Relaxed structures: P63/mmc BaAgSb(10-12) on Pnma Ca2SiO4(110)

1 cell of BaAgSb(10-12) on 1 of Ca2SiO4(110), with [1-210] along [001]; the film is strained by +4.8% and +4.7% in the plane and −2.6% along its normal. The learned potential PET-MAD placed the film on the substrate, for up to three pairs of terminations. DFT then relaxed up to 6 Å on each side of the interface, with the rest of the substrate held and the rest of the film rigid, and the same atoms of each slab alone.

The interface (16 Ag, 16 Ba, 28 Ca, 56 O, 16 Sb and 14 Si atoms), relaxed in r2SCAN+rVV10:
146
Lattice="5.0723 0 0 0 13.0517 0 0 0 60.48" pbc="T T F"
Ca 0.03 1.262 7.162
O 3.685 12.893 7.956
O 3.659 2.364 8.315
O 1.347 1.004 8.869
Si 2.979 0.984 8.925
O 1.413 10.24 9.326
Ca 0.015 12.044 9.685
Ca 5.058 8.549 10.088
Ca 5.025 2.622 10.331
O 3.59 0.774 10.424
O 3.775 10.4 10.749
Si 2.142 10.373 10.782
O 4.145 4.394 11.142
O 4.109 7.088 11.308
O 1.489 11.734 11.462
O 1.511 9.133 11.661
O 1.226 5.731 12.033
Si 4.693 5.706 11.961
O 1.066 2.128 12.176
Ca 2.584 0.362 12.603
Ca 2.495 4.009 12.702
Ca 5.068 10.514 12.811
Ca 2.478 7.415 12.972
O 3.971 5.612 13.453
O 3.821 2.138 13.639
Si 0.371 2.137 13.676
O 3.563 9.212 13.995
O 3.564 11.824 14.037
O 1.028 0.823 14.405
O 1.026 3.435 14.447
O 1.276 10.476 14.758
Si 2.902 10.512 14.78
O 1.508 6.964 15.043
Ca 5.019 5.158 15.487
Ca 2.536 2.189 15.665
Ca 0 8.715 15.665
Ca 0.053 12.271 15.842
O 3.564 10.465 16.287
Si 2.17 6.918 16.549
O 3.796 6.954 16.571
O 4.046 0.943 16.882
O 4.044 3.555 16.924
O 1.508 5.606 17.293
O 1.51 8.218 17.334
O 1.26 2.207 17.645
Si 4.707 2.243 17.667
O 1.028 11.747 17.93
Ca 2.59 9.941 18.375
Ca 2.536 0.446 18.552
Ca 0 6.972 18.552
Ca 2.483 4.003 18.729
O 4.044 2.197 19.174
Si 0.366 11.7 19.437
O 3.812 11.737 19.459
O 3.563 5.726 19.77
O 3.564 8.338 19.811
O 1.028 10.389 20.18
O 1.026 13.001 20.222
O 1.276 6.99 20.532
Si 2.902 7.026 20.554
O 1.508 3.478 20.817
Ca 5.019 1.672 21.262
Ca 0 5.229 21.439
Ca 2.536 11.755 21.439
Ca 0.053 8.786 21.617
O 3.564 6.979 22.061
Si 2.17 3.432 22.324
O 3.796 3.468 22.346
O 4.044 0.069 22.699
O 4.046 10.509 22.657
O 1.501 2.125 23.074
O 1.512 4.718 23.12
Si 4.704 11.801 23.422
O 1.256 11.784 23.455
O 1.091 8.28 23.67
Ca 2.59 6.512 24.165
Ca 5.063 3.519 24.305
Ca 2.497 0.53 24.422
Ca 2.569 9.914 24.401
O 4.017 11.812 24.924
O 3.829 8.207 25.079
Si 0.362 8.18 25.16
O 3.545 2.242 25.58
O 3.552 4.837 25.599
O 0.901 6.775 25.807
O 0.946 9.479 25.976
Si 2.887 3.548 26.342
O 1.257 3.544 26.389
O 1.525 0.109 26.543
Ca 0.1 11.279 26.726
Ca 0.007 1.774 27.199
Ca 0.011 5.418 27.206
O 3.559 3.521 27.855
Si 2.189 12.973 28.022
O 3.814 13.005 28.079
O 1.54 11.605 28.642
O 1.514 1.131 28.961
Ca 0.067 12.681 29.836
Ba 2.709 3.092 30.209
Sb 0.238 5.349 30.899
Ag 2.624 11.82 31.762
Ba 0.225 8.63 31.871
Ag 2.76 6.125 31.99
Sb 0.089 12.081 32.75
Sb 2.728 7.87 34.235
Ag 0.144 1.394 34.292
Ba 0.176 4.98 34.594
Ba 2.665 11.592 35.045
Sb 2.683 2.273 35.207
Ag 0.178 8.764 35.271
Ag 2.685 4.153 37.318
Sb 0.149 10.673 37.314
Ba 0.15 1.376 37.819
Ba 2.685 7.902 37.819
Sb 0.148 5.135 38.326
Ag 2.684 11.652 38.321
Sb 2.685 0.582 40.335
Ag 0.148 7.113 40.34
Ba 2.686 4.336 40.84
Ba 0.149 10.862 40.84
Ag 0.148 1.561 41.343
Sb 2.685 8.095 41.348
Sb 0.149 3.542 43.356
Ag 2.685 10.074 43.361
Ba 2.685 0.77 43.861
Ba 0.15 7.296 43.861
Ag 2.684 4.521 44.364
Sb 0.148 11.056 44.369
Sb 2.685 6.502 46.378
Ag 0.148 13.034 46.382
Ba 0.149 3.73 46.882
Ba 2.686 10.256 46.882
Sb 2.685 0.964 47.39
Ag 0.148 7.481 47.385
Ag 2.69 2.876 49.403
Sb 0.148 9.458 49.437
Ba 0.15 0.089 49.855
Ba 2.685 6.663 49.892
Sb 0.15 3.768 50.467
Ag 2.685 10.38 50.491
Ag 0.153 5.859 52.411
Sb 2.684 12.397 52.528
Ba 2.684 3.258 52.82
Ba 0.147 9.298 53.008
Ag 0.147 13.018 53.175
Sb 2.689 6.813 53.324

The strained slab of P63/mmc BaAgSb(10-12) alone (16 Ag, 16 Ba and 16 Sb atoms), relaxed in r2SCAN+rVV10:
48
Lattice="5.0723 0 0 0 13.0517 0 0 0 35.84" pbc="T T F"
Sb 0.154 4.871 6.944
Ag 2.687 11.864 7.042
Ba 2.69 2.415 7.252
Ba 0.152 8.407 7.47
Ag 2.69 5.82 7.843
Sb 0.151 12.304 7.789
Ag 0.151 1.303 9.785
Sb 2.689 7.877 9.834
Ba 0.151 5.005 10.38
Ba 2.687 11.563 10.402
Sb 2.688 2.195 10.843
Ag 0.152 8.781 10.859
Ag 2.686 4.175 12.89
Sb 0.15 10.695 12.886
Ba 0.151 1.397 13.39
Ba 2.687 7.923 13.39
Sb 0.15 5.157 13.898
Ag 2.686 11.674 13.893
Sb 2.687 0.603 15.907
Ag 0.15 7.135 15.911
Ba 2.687 4.358 16.411
Ba 0.151 10.883 16.411
Ag 0.15 1.583 16.914
Sb 2.686 8.117 16.919
Sb 0.15 3.564 18.928
Ag 2.686 10.095 18.932
Ba 2.687 0.792 19.433
Ba 0.151 7.318 19.433
Ag 2.686 4.543 19.935
Sb 0.15 11.077 19.94
Sb 2.687 6.524 21.949
Ag 0.15 0.004 21.953
Ba 0.151 3.752 22.454
Ba 2.687 10.278 22.454
Sb 2.686 0.986 22.961
Ag 0.15 7.503 22.956
Ag 2.691 2.898 24.974
Sb 0.149 9.48 25.009
Ba 0.151 0.111 25.427
Ba 2.686 6.685 25.463
Sb 0.151 3.789 26.038
Ag 2.686 10.402 26.062
Ag 0.155 5.881 27.982
Sb 2.685 12.419 28.1
Ba 2.685 3.28 28.392
Ba 0.148 9.319 28.579
Ag 0.148 13.04 28.746
Sb 2.69 6.835 28.896
